Relaxed structures from a DFT study of interstitial N at the basal ⟨a⟩ edge dislocation in Co (P63/mmc)

They can include metastable forms and reference structures, such as a clean host or a free molecule. Learned potentials proposed many of the starting structures, and made any amorphous part.

The defect in the dipole's cell (Co744N, net moment 1233.2 μB), relaxed in RPBE with the first 494 atoms held:
745
Lattice="39.1538 0 0 0.0682 24.4975 2.1788 0 0 8.7151" pbc="T T T"
Co 9.427 5.296 0.511
Co 12.111 5.293 0.528
Co 4.012 5.225 0.642
Co 6.728 5.303 0.561
Co 14.832 5.261 0.603
Co 38.115 0.956 0.746
Co 1.569 1.085 0.725
Co 4.181 1.202 0.7
Co 6.795 1.272 0.68
Co 9.428 1.291 0.673
Co 12.07 1.279 0.676
Co 27.77 4.785 0.712
Co 30.311 4.782 0.713
Co 32.853 4.818 0.712
Co 35.397 4.888 0.71
Co 37.952 4.985 0.704
Co 1.378 5.101 0.686
Co 17.511 5.135 0.667
Co 32.924 0.762 0.779
Co 35.516 0.841 0.763
Co 5.88 9.446 0.857
Co 10.704 9.447 0.927
Co 8.297 9.457 0.914
Co 13.114 9.45 0.887
Co 8.098 3.301 1.234
Co 10.758 3.294 1.22
Co 2.815 3.167 1.345
Co 5.452 3.277 1.287
Co 13.414 3.287 1.257
Co 31.605 2.765 1.446
Co 34.178 2.823 1.438
Co 36.756 2.914 1.421
Co 0.197 3.033 1.391
Co 26.546 6.84 1.409
Co 29.05 6.818 1.407
Co 31.555 6.834 1.409
Co 24.046 6.899 1.417
Co 34.058 6.886 1.416
Co 21.556 6.989 1.432
Co 36.555 6.968 1.428
Co 39.034 7.077 1.449
Co 26.615 10.937 1.364
Co 29.065 10.918 1.356
Co 31.516 10.929 1.363
Co 33.972 10.98 1.388
Co 36.426 11.074 1.426
Co 36.335 15.195 1.408
Co 19.091 7.109 1.463
Co 2.326 7.209 1.496
Co 16.668 7.256 1.538
Co 38.873 11.199 1.466
Co 2.159 11.333 1.507
Co 16.831 11.371 1.524
Co 38.774 15.333 1.453
Co 2.073 15.455 1.482
Co 4.541 15.55 1.504
Co 7.018 15.61 1.521
Co 9.498 15.634 1.53
Co 11.977 15.621 1.527
Co 4.726 7.351 1.606
Co 4.603 11.448 1.552
Co 7.053 11.51 1.598
Co 9.497 11.519 1.625
Co 11.937 11.513 1.614
Co 14.385 11.471 1.573
Co 7.105 7.394 1.748
Co 14.284 7.38 1.679
Co 9.499 7.357 1.81
Co 11.901 7.366 1.789
Co 8.084 5.301 2.708
Co 10.768 5.293 2.689
Co 13.466 5.29 2.739
Co 31.512 12.983 2.747
Co 33.857 17.119 2.71
Co 2.685 5.163 2.847
Co 16.184 5.202 2.819
Co 5.364 5.279 2.782
Co 24.104 8.946 2.848
Co 26.58 8.887 2.831
Co 29.059 8.865 2.824
Co 31.539 8.88 2.83
Co 34.017 8.931 2.846
Co 33.962 13.03 2.791
Co 36.408 13.135 2.837
Co 36.248 17.255 2.838
Co 36.815 0.895 2.934
Co 0.264 1.021 2.915
Co 2.875 1.147 2.892
Co 5.487 1.244 2.867
Co 8.109 1.286 2.854
Co 10.75 1.288 2.852
Co 13.384 1.26 2.861
Co 29.041 4.779 2.891
Co 31.582 4.795 2.891
Co 34.124 4.849 2.89
Co 36.673 4.933 2.886
Co 0.084 5.042 2.875
Co 21.639 9.041 2.872
Co 36.488 9.019 2.867
Co 38.945 9.135 2.894
Co 19.189 9.169 2.905
Co 2.234 9.27 2.934
Co 38.848 13.268 2.879
Co 2.138 13.397 2.919
Co 38.682 17.392 2.898
Co 2 17.507 2.923
Co 4.494 17.596 2.936
Co 6.996 17.656 2.944
Co 9.501 17.681 2.947
Co 12.005 17.668 2.946
Co 1.774 21.559 2.94
Co 4.356 21.657 2.92
Co 6.929 21.723 2.91
Co 12.077 21.736 2.91
Co 9.502 21.751 2.907
Co 31.626 0.739 2.966
Co 34.22 0.796 2.95
Co 16.754 9.315 2.956
Co 4.665 9.403 2.997
Co 14.325 9.43 3.032
Co 4.591 13.5 2.958
Co 14.402 13.522 2.971
Co 7.047 13.562 2.987
Co 9.499 13.581 2.998
Co 11.949 13.57 2.994
Co 35.703 21.3 3.024
Co 38.328 21.434 2.974
Co 9.501 9.449 3.107
Co 7.091 9.462 3.068
Co 11.908 9.45 3.091
Co 33.064 21.208 3.083
Co 6.774 3.299 3.437
Co 9.428 3.297 3.399
Co 12.088 3.293 3.412
Co 1.503 3.099 3.549
Co 4.133 3.23 3.496
Co 14.736 3.26 3.465
Co 27.841 10.923 3.537
Co 30.29 10.92 3.536
Co 32.691 15.043 3.48
Co 30.319 2.752 3.626
Co 32.892 2.789 3.622
Co 35.466 2.864 3.609
Co 38.051 2.971 3.586
Co 27.798 6.824 3.586
Co 30.302 6.821 3.586
Co 22.799 6.94 3.602
Co 25.295 6.865 3.591
Co 32.807 6.855 3.591
Co 35.308 6.923 3.6
Co 20.319 7.046 3.622
Co 37.798 7.02 3.615
Co 1.109 7.141 3.646
Co 32.744 10.949 3.552
Co 35.2 11.022 3.585
Co 37.65 11.134 3.625
Co 35.12 15.127 3.555
Co 37.553 15.265 3.612
Co 0.845 15.397 3.647
Co 3.142 19.59 3.646
Co 5.689 19.667 3.643
Co 8.231 19.712 3.642
Co 10.772 19.718 3.642
Co 36.955 23.383 3.635
Co 0.411 23.512 3.613
Co 3.012 23.633 3.595
Co 5.606 23.722 3.579
Co 8.2 23.768 3.565
Co 10.802 23.773 3.561
Co 17.873 7.18 3.671
Co 3.531 7.281 3.721
Co 0.939 11.266 3.665
Co 3.38 11.396 3.708
Co 15.61 11.429 3.727
Co 3.305 15.506 3.672
Co 5.779 15.585 3.692
Co 8.258 15.627 3.706
Co 10.738 15.632 3.709
Co 13.216 15.601 3.699
Co 34.491 19.244 3.732
Co 37.147 19.369 3.677
Co 0.583 19.487 3.654
Co 34.343 23.275 3.661
Co 15.473 7.331 3.782
Co 5.828 11.487 3.755
Co 8.277 11.519 3.794
Co 10.717 11.517 3.803
Co 13.16 11.499 3.775
Co 5.916 7.396 3.861
Co 13.095 7.382 3.925
Co 8.299 7.373 3.97
Co 10.701 7.354 3.988
Co 32.668 17.101 4.815
Co 6.728 5.302 4.919
Co 9.427 5.296 4.868
Co 12.111 5.294 4.886
Co 30.29 12.98 4.912
Co 32.736 12.999 4.946
Co 6.795 1.272 5.037
Co 9.428 1.291 5.031
Co 12.07 1.279 5.034
Co 1.378 5.101 5.043
Co 17.511 5.135 5.024
Co 4.011 5.226 4.999
Co 14.831 5.261 4.96
Co 25.342 8.911 5.017
Co 27.82 8.871 5.004
Co 30.299 8.868 5.004
Co 32.779 8.901 5.016
Co 22.87 8.989 5.038
Co 35.254 8.971 5.035
Co 35.186 13.076 4.993
Co 37.628 13.2 5.037
Co 35.048 17.182 4.961
Co 32.924 0.762 5.137
Co 35.516 0.841 5.121
Co 38.115 0.956 5.104
Co 1.569 1.085 5.083
Co 4.181 1.202 5.058
Co 27.77 4.785 5.07
Co 30.311 4.782 5.07
Co 32.853 4.818 5.07
Co 35.397 4.888 5.068
Co 37.952 4.985 5.061
Co 20.412 9.102 5.065
Co 37.719 9.074 5.058
Co 1.014 9.201 5.09
Co 17.97 9.241 5.106
Co 3.45 9.34 5.14
Co 0.915 13.334 5.078
Co 3.363 13.453 5.117
Co 37.459 17.326 5.054
Co 0.76 17.452 5.092
Co 3.245 17.555 5.109
Co 5.744 17.63 5.119
Co 8.248 17.673 5.125
Co 10.753 17.679 5.126
Co 0.477 21.499 5.134
Co 3.067 21.612 5.108
Co 5.642 21.695 5.093
Co 8.215 21.742 5.087
Co 10.789 21.749 5.087
Co 5.88 9.446 5.214
Co 15.539 9.382 5.171
Co 13.114 9.45 5.245
Co 5.819 13.536 5.153
Co 8.274 13.576 5.174
Co 10.724 13.579 5.176
Co 13.175 13.552 5.164
Co 34.384 21.243 5.232
Co 37.018 21.367 5.176
Co 10.704 9.447 5.285
Co 8.297 9.457 5.272
Co 5.452 3.278 5.645
Co 8.099 3.301 5.591
Co 10.759 3.294 5.577
Co 13.414 3.287 5.615
Co 31.482 15.04 5.63
Co 0.197 3.033 5.748
Co 2.815 3.167 5.703
Co 26.615 10.937 5.722
Co 29.065 10.918 5.714
Co 31.516 10.929 5.72
Co 33.972 10.98 5.746
Co 33.904 15.072 5.696
Co 6.902 23.75 5.75
Co 9.5 23.775 5.739
Co 12.103 23.761 5.744
Co 31.605 2.765 5.803
Co 34.178 2.823 5.795
Co 36.756 2.914 5.778
Co 26.546 6.84 5.767
Co 29.05 6.818 5.765
Co 31.555 6.834 5.767
Co 24.046 6.899 5.774
Co 34.058 6.886 5.774
Co 21.556 6.989 5.789
Co 36.555 6.968 5.786
Co 19.091 7.109 5.82
Co 39.034 7.077 5.806
Co 36.426 11.074 5.784
Co 38.873 11.199 5.823
Co 36.335 15.195 5.766
Co 38.774 15.333 5.81
Co 2.073 15.455 5.839
Co 38.447 19.429 5.842
Co 1.865 19.542 5.828
Co 4.416 19.633 5.823
Co 6.96 19.694 5.821
Co 9.501 19.72 5.82
Co 12.043 19.706 5.822
Co 33.036 23.24 5.85
Co 35.649 23.324 5.827
Co 38.261 23.447 5.803
Co 1.712 23.575 5.783
Co 4.309 23.683 5.766
Co 2.326 7.209 5.854
Co 16.668 7.256 5.895
Co 2.159 11.333 5.865
Co 4.603 11.448 5.91
Co 16.831 11.371 5.882
Co 14.385 11.471 5.93
Co 4.541 15.55 5.861
Co 7.018 15.61 5.879
Co 9.498 15.634 5.888
Co 11.977 15.621 5.884
Co 35.831 19.305 5.878
Co 4.726 7.352 5.964
Co 14.284 7.38 6.036
Co 7.053 11.51 5.956
Co 9.497 11.519 5.982
Co 11.937 11.513 5.972
Co 33.129 19.204 5.953
Co 7.105 7.393 6.106
Co 11.901 7.366 6.147
Co 9.498 7.357 6.167
Co 10.768 5.293 7.047
Co 5.364 5.28 7.14
Co 8.084 5.301 7.065
Co 13.467 5.29 7.097
Co 31.512 12.983 7.104
Co 33.962 13.03 7.148
Co 33.857 17.12 7.067
Co 2.875 1.147 7.249
Co 5.487 1.244 7.225
Co 8.109 1.286 7.211
Co 10.75 1.288 7.21
Co 13.385 1.26 7.218
Co 29.041 4.779 7.249
Co 31.582 4.795 7.249
Co 34.124 4.849 7.248
Co 36.673 4.933 7.244
Co 0.084 5.042 7.233
Co 2.685 5.163 7.205
Co 16.184 5.202 7.176
Co 24.104 8.946 7.205
Co 26.58 8.887 7.188
Co 29.059 8.865 7.181
Co 31.539 8.88 7.188
Co 34.017 8.931 7.204
Co 21.639 9.041 7.229
Co 36.488 9.019 7.225
Co 36.408 13.135 7.194
Co 38.848 13.268 7.237
Co 36.248 17.255 7.195
Co 31.626 0.739 7.323
Co 34.22 0.796 7.308
Co 36.815 0.895 7.292
Co 0.264 1.021 7.273
Co 38.945 9.135 7.252
Co 19.189 9.169 7.262
Co 2.234 9.27 7.291
Co 16.754 9.314 7.314
Co 2.138 13.397 7.276
Co 4.591 13.5 7.315
Co 14.402 13.522 7.328
Co 7.047 13.562 7.345
Co 38.682 17.392 7.256
Co 2 17.507 7.28
Co 4.494 17.596 7.293
Co 6.996 17.656 7.302
Co 9.501 17.681 7.305
Co 12.005 17.668 7.304
Co 38.328 21.434 7.332
Co 1.774 21.558 7.298
Co 4.356 21.658 7.278
Co 6.929 21.723 7.268
Co 12.077 21.736 7.267
Co 9.502 21.751 7.265
Co 4.665 9.403 7.354
Co 14.325 9.43 7.389
Co 7.091 9.461 7.426
Co 11.908 9.45 7.449
Co 9.499 13.581 7.356
Co 11.949 13.57 7.351
Co 33.064 21.208 7.441
Co 35.703 21.3 7.382
Co 9.501 9.449 7.464
Co 6.773 3.299 7.794
Co 9.428 3.296 7.756
Co 12.088 3.293 7.769
Co 14.736 3.26 7.823
Co 32.691 15.043 7.838
Co 38.051 2.971 7.944
Co 1.503 3.099 7.906
Co 4.133 3.23 7.853
Co 27.798 6.824 7.944
Co 30.302 6.821 7.944
Co 25.295 6.865 7.948
Co 32.807 6.855 7.948
Co 27.841 10.923 7.894
Co 30.29 10.92 7.894
Co 32.744 10.949 7.909
Co 35.2 11.022 7.943
Co 35.12 15.127 7.912
Co 5.605 23.722 7.937
Co 8.2 23.768 7.922
Co 10.802 23.773 7.919
Co 30.319 2.752 7.983
Co 32.892 2.789 7.979
Co 35.466 2.864 7.967
Co 22.799 6.94 7.959
Co 35.308 6.923 7.958
Co 20.319 7.046 7.98
Co 37.798 7.02 7.973
Co 1.109 7.141 8.003
Co 17.873 7.18 8.028
Co 37.65 11.134 7.982
Co 0.939 11.266 8.022
Co 37.553 15.265 7.969
Co 0.845 15.397 8.005
Co 3.305 15.506 8.03
Co 5.779 15.585 8.049
Co 37.147 19.368 8.035
Co 0.583 19.487 8.012
Co 3.142 19.59 8.003
Co 5.689 19.667 8
Co 8.231 19.712 7.999
Co 10.772 19.718 8
Co 34.343 23.275 8.018
Co 36.955 23.383 7.993
Co 0.411 23.512 7.971
Co 3.012 23.633 7.953
Co 3.531 7.281 8.078
Co 15.473 7.33 8.139
Co 3.38 11.396 8.066
Co 15.61 11.429 8.085
Co 5.828 11.487 8.112
Co 13.16 11.5 8.132
Co 8.258 15.627 8.063
Co 10.738 15.632 8.067
Co 13.216 15.601 8.056
Co 34.491 19.245 8.09
Co 5.916 7.397 8.218
Co 8.276 11.519 8.152
Co 10.717 11.517 8.16
Co 8.298 7.372 8.327
Co 10.701 7.354 8.346
Co 13.095 7.382 8.282
Co 32.668 17.101 9.172
Co 30.29 12.98 9.269
Co 32.736 12.999 9.303
Co 35.186 13.076 9.35
Co 35.048 17.182 9.318
Co 25.342 8.911 9.374
Co 27.82 8.871 9.362
Co 30.299 8.868 9.361
Co 32.779 8.901 9.373
Co 22.87 8.989 9.395
Co 35.254 8.971 9.392
Co 20.412 9.102 9.423
Co 37.719 9.074 9.416
Co 1.014 9.201 9.448
Co 37.628 13.2 9.395
Co 0.915 13.334 9.435
Co 37.459 17.326 9.411
Co 0.76 17.452 9.449
Co 5.642 21.695 9.45
Co 8.215 21.742 9.444
Co 10.789 21.749 9.444
Co 17.97 9.241 9.464
Co 3.45 9.34 9.498
Co 15.539 9.382 9.529
Co 3.363 13.453 9.475
Co 5.819 13.536 9.511
Co 8.274 13.576 9.531
Co 10.724 13.579 9.534
Co 13.175 13.551 9.521
Co 3.245 17.555 9.466
Co 5.744 17.63 9.477
Co 8.248 17.673 9.482
Co 10.753 17.679 9.484
Co 37.018 21.367 9.533
Co 0.477 21.499 9.492
Co 3.066 21.612 9.465
Co 34.384 21.243 9.589
Co 31.482 15.04 9.988
Co 33.904 15.072 10.053
Co 1.712 23.575 10.14
Co 4.309 23.683 10.124
Co 6.902 23.75 10.108
Co 9.5 23.776 10.097
Co 12.103 23.761 10.102
Co 35.831 19.305 10.236
Co 38.447 19.429 10.2
Co 1.865 19.542 10.185
Co 4.416 19.632 10.18
Co 6.96 19.694 10.178
Co 9.501 19.72 10.178
Co 12.043 19.706 10.179
Co 33.036 23.24 10.207
Co 35.649 23.324 10.184
Co 38.261 23.447 10.16
Co 33.129 19.204 10.31
Co 19.929 0.983 0.747
Co 17.312 1.121 0.72
Co 14.695 1.227 0.693
Co 25.227 4.83 0.712
Co 22.678 4.904 0.707
Co 20.113 5.009 0.695
Co 27.734 0.741 0.794
Co 30.332 0.731 0.792
Co 25.135 0.781 0.784
Co 22.536 0.864 0.764
Co 16.057 3.207 1.317
Co 23.883 2.84 1.434
Co 26.461 2.779 1.446
Co 29.035 2.753 1.448
Co 21.298 2.937 1.411
Co 18.69 3.067 1.372
Co 24.163 10.992 1.387
Co 21.711 11.091 1.428
Co 21.81 15.204 1.399
Co 19.268 11.229 1.477
Co 19.371 15.356 1.456
Co 16.918 15.482 1.488
Co 14.452 15.571 1.512
Co 29.073 17.144 2.541
Co 26.663 17.144 2.57
Co 31.474 17.113 2.583
Co 26.629 12.994 2.74
Co 29.069 12.982 2.726
Co 24.283 17.091 2.673
Co 24.183 13.036 2.784
Co 21.73 13.142 2.833
Co 21.894 17.251 2.815
Co 21.233 0.922 2.938
Co 18.621 1.054 2.913
Co 16.003 1.179 2.885
Co 26.499 4.805 2.89
Co 23.953 4.863 2.888
Co 21.398 4.954 2.881
Co 18.818 5.07 2.863
Co 19.292 13.294 2.882
Co 16.851 13.428 2.929
Co 19.46 17.414 2.896
Co 16.993 17.533 2.928
Co 14.503 17.618 2.94
Co 22.493 21.358 2.943
Co 17.229 21.586 2.944
Co 14.65 21.681 2.92
Co 29.032 0.732 2.974
Co 23.837 0.822 2.956
Co 26.434 0.758 2.97
Co 19.808 21.473 2.963
Co 25.179 21.247 3.066
Co 27.792 21.217 3.126
Co 30.43 21.204 3.122
Co 30.276 15.045 3.43
Co 27.867 15.058 3.424
Co 17.376 3.138 3.525
Co 23.024 15.108 3.536
Co 25.456 15.058 3.471
Co 25.173 2.806 3.621
Co 27.747 2.761 3.627
Co 22.592 2.885 3.603
Co 19.996 3 3.573
Co 22.936 11.037 3.585
Co 25.39 10.959 3.552
Co 20.488 11.157 3.631
Co 20.591 15.278 3.61
Co 13.312 19.685 3.645
Co 21.215 23.414 3.632
Co 18.599 23.546 3.612
Co 13.402 23.739 3.573
Co 15.998 23.663 3.592
Co 18.049 11.302 3.679
Co 18.147 15.424 3.652
Co 15.687 15.532 3.68
Co 20.969 19.361 3.662
Co 18.417 19.512 3.657
Co 15.855 19.616 3.65
Co 26.478 23.243 3.685
Co 29.106 23.219 3.688
Co 31.732 23.222 3.68
Co 23.862 23.308 3.662
Co 23.832 19.199 3.76
Co 26.447 19.223 3.827
Co 31.777 19.194 3.812
Co 29.112 19.206 3.852
N 22.445 20.271 4.451
Co 27.861 17.148 4.724
Co 30.275 17.132 4.731
Co 25.458 17.143 4.787
Co 25.405 13.009 4.939
Co 27.849 12.988 4.908
Co 23.074 17.112 4.933
Co 22.955 13.084 4.99
Co 20.51 13.214 5.036
Co 25.135 0.784 5.143
Co 22.536 0.867 5.127
Co 19.928 0.986 5.105
Co 17.311 1.12 5.079
Co 14.695 1.227 5.05
Co 25.227 4.83 5.069
Co 22.678 4.906 5.064
Co 20.113 5.01 5.053
Co 18.072 13.364 5.084
Co 15.626 13.48 5.13
Co 20.673 17.331 5.055
Co 18.226 17.476 5.095
Co 13.254 17.647 5.122
Co 15.748 17.58 5.113
Co 18.534 21.528 5.14
Co 15.939 21.638 5.109
Co 13.364 21.713 5.093
Co 27.734 0.741 5.154
Co 30.331 0.731 5.151
Co 21.118 21.405 5.216
Co 26.468 21.231 5.292
Co 29.108 21.212 5.308
Co 31.749 21.199 5.284
Co 23.863 21.284 5.27
Co 26.66 15.059 5.618
Co 29.07 15.054 5.599
Co 18.689 3.067 5.729
Co 16.057 3.207 5.675
Co 24.163 10.993 5.745
Co 24.243 15.082 5.685
Co 23.884 2.842 5.792
Co 26.46 2.778 5.803
Co 29.035 2.753 5.806
Co 21.296 2.941 5.769
Co 21.71 11.092 5.787
Co 19.268 11.228 5.834
Co 21.802 15.182 5.765
Co 19.369 15.355 5.813
Co 16.917 15.481 5.846
Co 17.131 19.57 5.832
Co 14.583 19.656 5.826
Co 22.54 23.36 5.842
Co 19.908 23.474 5.805
Co 17.301 23.606 5.779
Co 14.7 23.706 5.761
Co 14.452 15.571 5.869
Co 19.68 19.436 5.865
Co 27.79 23.228 5.867
Co 30.42 23.215 5.865
Co 25.168 23.266 5.861
Co 22.406 19.239 5.994
Co 25.175 19.222 6.021
Co 27.786 19.212 6.029
Co 30.44 19.199 6.019
Co 26.659 17.135 6.924
Co 29.069 17.146 6.897
Co 31.474 17.113 6.941
Co 24.266 17.153 7.035
Co 24.179 13.039 7.143
Co 26.628 12.996 7.098
Co 29.069 12.983 7.084
Co 16.003 1.179 7.242
Co 26.499 4.805 7.248
Co 23.953 4.864 7.246
Co 21.398 4.954 7.239
Co 18.818 5.069 7.22
Co 21.732 13.143 7.196
Co 19.291 13.289 7.239
Co 21.872 17.225 7.202
Co 29.032 0.729 7.332
Co 23.837 0.819 7.312
Co 26.434 0.756 7.328
Co 21.232 0.922 7.293
Co 18.62 1.054 7.271
Co 16.85 13.427 7.287
Co 19.456 17.41 7.261
Co 16.991 17.535 7.285
Co 14.503 17.619 7.298
Co 19.83 21.46 7.341
Co 17.234 21.587 7.299
Co 14.651 21.681 7.278
Co 22.486 21.329 7.438
Co 25.149 21.241 7.452
Co 27.783 21.217 7.482
Co 30.427 21.203 7.481
Co 30.275 15.045 7.787
Co 25.451 15.061 7.823
Co 27.865 15.057 7.782
Co 19.996 3 7.93
Co 17.376 3.139 7.883
Co 22.937 11.037 7.942
Co 25.39 10.959 7.909
Co 23.027 15.13 7.901
Co 13.402 23.739 7.931
Co 15.999 23.662 7.948
Co 25.173 2.806 7.978
Co 27.748 2.76 7.983
Co 22.592 2.886 7.96
Co 20.488 11.157 7.989
Co 18.049 11.3 8.037
Co 20.584 15.268 7.973
Co 18.144 15.421 8.01
Co 15.686 15.533 8.037
Co 21.02 19.382 8.042
Co 18.415 19.514 8.019
Co 15.858 19.617 8.008
Co 13.313 19.686 8.003
Co 26.475 23.242 8.042
Co 29.105 23.216 8.045
Co 31.732 23.222 8.037
Co 23.851 23.299 8.024
Co 21.219 23.41 7.994
Co 18.604 23.544 7.968
Co 23.725 19.267 8.124
Co 26.449 19.212 8.199
Co 29.106 19.206 8.21
Co 31.777 19.194 8.17
Co 25.473 17.12 9.148
Co 27.867 17.148 9.081
Co 30.277 17.133 9.088
Co 25.407 13.009 9.294
Co 27.85 12.987 9.265
Co 22.953 13.084 9.347
Co 23.096 17.183 9.294
Co 20.511 13.216 9.397
Co 18.073 13.364 9.442
Co 20.683 17.342 9.406
Co 15.626 13.48 9.488
Co 18.232 17.477 9.454
Co 13.254 17.647 9.48
Co 15.75 17.58 9.471
Co 21.151 21.389 9.536
Co 18.526 21.527 9.495
Co 15.941 21.638 9.466
Co 13.364 21.713 9.45
Co 26.463 21.216 9.648
Co 31.748 21.199 9.642
Co 23.821 21.264 9.592
Co 29.105 21.209 9.667
Co 24.242 15.067 10.033
Co 26.662 15.056 9.978
Co 29.071 15.054 9.956
Co 17.299 23.606 10.138
Co 14.7 23.706 10.118
Co 22.339 19.303 10.198
Co 19.707 19.452 10.203
Co 17.136 19.569 10.192
Co 14.584 19.655 10.183
Co 27.787 23.222 10.224
Co 30.419 23.214 10.222
Co 25.161 23.264 10.208
Co 22.535 23.354 10.173
Co 19.909 23.478 10.154
Co 25.083 19.211 10.333
Co 27.777 19.209 10.389
Co 30.436 19.199 10.375
